Relaxed surfaces of Sc4Ga2O (I4/mmm)

Miller indices refer to the conventional cell with roughly a = 4.2 Å, c = 14.7 Å. A slab's termination, or an adsorbate's site, needn't be the most stable one. Unless it was free, the lattice is the bulk crystal's, which may come from another functional.

A (001) slab (2 Ga, 1 O and 4 Sc atoms), relaxed in RPBE:
7
Lattice="4.2606 0 0 0 4.2606 0 0 0 19.9373" pbc="T T F"
Sc 0 0 7.617
Ga 2.13 2.13 7.893
O 0 0 9.969
Sc 2.13 0 9.969
Sc 0 2.13 9.969
Ga 2.13 2.13 12.044
Sc 0 0 12.32

A (001) slab with H added as an adsorbate (4 Ga, 1 H, 2 O and 8 Sc atoms), relaxed in RPBE with the first 10 atoms held:
15
Lattice="4.2606 4.2606 0 -4.2606 4.2606 0 0 0 19.9373" pbc="T T F"
Sc 0 0 6.367
Sc 0 4.261 6.367
Ga -2.13 2.13 6.643
Ga 2.13 2.13 6.643
O 0 0 8.719
Sc 0 2.13 8.719
Sc -2.13 4.261 8.719
O 0 4.261 8.719
Sc 2.13 4.261 8.719
Sc 0 6.391 8.719
Ga 2.143 2.143 10.739
Ga -2.103 2.157 10.841
Sc -0.008 4.252 11.035
Sc 0.123 0.123 11.112
H 1.458 1.458 12.18

A (001) slab with H added as an adsorbate (4 Ga, 1 H, 2 O and 8 Sc atoms), relaxed in RPBE with the first 10 atoms held:
15
Lattice="4.2606 4.2606 0 -4.2606 4.2606 0 0 0 19.9373" pbc="T T F"
Sc 0 0 6.367
Sc 0 4.261 6.367
Ga -2.13 2.13 6.643
Ga 2.13 2.13 6.643
O 0 0 8.719
Sc 0 2.13 8.719
Sc -2.13 4.261 8.719
O 0 4.261 8.719
Sc 2.13 4.261 8.719
Sc 0 6.391 8.719
Ga 2.13 2.13 10.732
Ga -2.13 2.13 10.856
Sc 0 0 11.043
Sc 0 4.261 11.043
H 2.13 2.13 12.38

A (001) slab with OH added as an adsorbate (4 Ga, 1 H, 3 O and 8 Sc atoms), relaxed in RPBE with the first 10 atoms held:
16
Lattice="4.2606 4.2606 0 -4.2606 4.2606 0 0 0 19.9373" pbc="T T F"
Sc 0 0 6.367
Sc 0 4.261 6.367
Ga -2.13 2.13 6.643
Ga 2.13 2.13 6.643
O 0 0 8.719
Sc 0 2.13 8.719
Sc -2.13 4.261 8.719
O 0 4.261 8.719
Sc 2.13 4.261 8.719
Sc 0 6.391 8.719
Ga -2.13 2.13 10.709
Ga 2.13 2.131 10.709
Sc -0.001 4.261 11.035
Sc -4.259 4.26 11.423
O -0.001 0.003 13.292
H 4.165 4.346 14.245

A (001) slab with OH added as an adsorbate (4 Ga, 1 H, 3 O and 8 Sc atoms), relaxed in RPBE with the first 10 atoms held:
16
Lattice="4.2606 4.2606 0 -4.2606 4.2606 0 0 0 19.9373" pbc="T T F"
Sc 0 0 6.367
Sc 0 4.261 6.367
Ga -2.13 2.13 6.643
Ga 2.13 2.13 6.643
O 0 0 8.719
Sc 0 2.13 8.719
Sc -2.13 4.261 8.719
O 0 4.261 8.719
Sc 2.13 4.261 8.719
Sc 0 6.391 8.719
Ga 2.13 2.261 10.665
Ga 2.13 6.264 10.682
Sc -3.803 4.236 11.393
Sc -0.457 4.236 11.393
O -2.13 4.333 12.82
H -2.13 5.193 13.28

A (001) slab (4 Ga, 2 O and 8 Sc atoms), relaxed in RPBE with the first 10 atoms held:
14
Lattice="4.2606 4.2606 0 -4.2606 4.2606 0 0 0 19.9373" pbc="T T F"
Sc 0 0 6.367
Sc 0 4.261 6.367
Ga -2.13 2.13 6.643
Ga 2.13 2.13 6.643
O 0 0 8.719
Sc 0 2.13 8.719
Sc -2.13 4.261 8.719
O 0 4.261 8.719
Sc 2.13 4.261 8.719
Sc 0 6.391 8.719
Ga -2.13 2.13 10.798
Ga 2.13 2.131 10.798
Sc -4.259 4.26 11.071
Sc -0.001 4.261 11.071

A (001) slab (4 Ga, 2 O and 8 Sc atoms), relaxed in r2SCAN:
14
Lattice="4.2044 0 0 0 4.2044 0 0 0 27.1473" pbc="T T F"
Sc 0 0 7.569
Ga 2.102 2.102 7.869
O 0 0 9.882
Sc 2.102 0 9.907
Sc 0 2.102 9.907
Ga 2.102 2.102 11.924
Sc 0 0 12.384
Sc 2.102 2.102 14.764
Ga 0 0 15.223
Sc 2.102 0 17.24
Sc 0 2.102 17.24
O 2.102 2.102 17.265
Ga 0 0 19.278
Sc 2.102 2.102 19.578

A (001) slab with Sc2O beyond the crystal's formula (2 Ga, 2 O and 6 Sc atoms), relaxed in r2SCAN:
10
Lattice="4.2044 0 0 0 4.2044 0 0 0 22.2141" pbc="T T F"
O 0 0 7.434
Sc 2.102 0 7.49
Sc 0 2.102 7.49
Ga 2.102 2.102 9.423
Sc 0 0 9.941
Sc 2.102 2.102 12.273
Ga 0 0 12.791
Sc 2.102 0 14.724
Sc 0 2.102 14.724
O 2.102 2.102 14.78
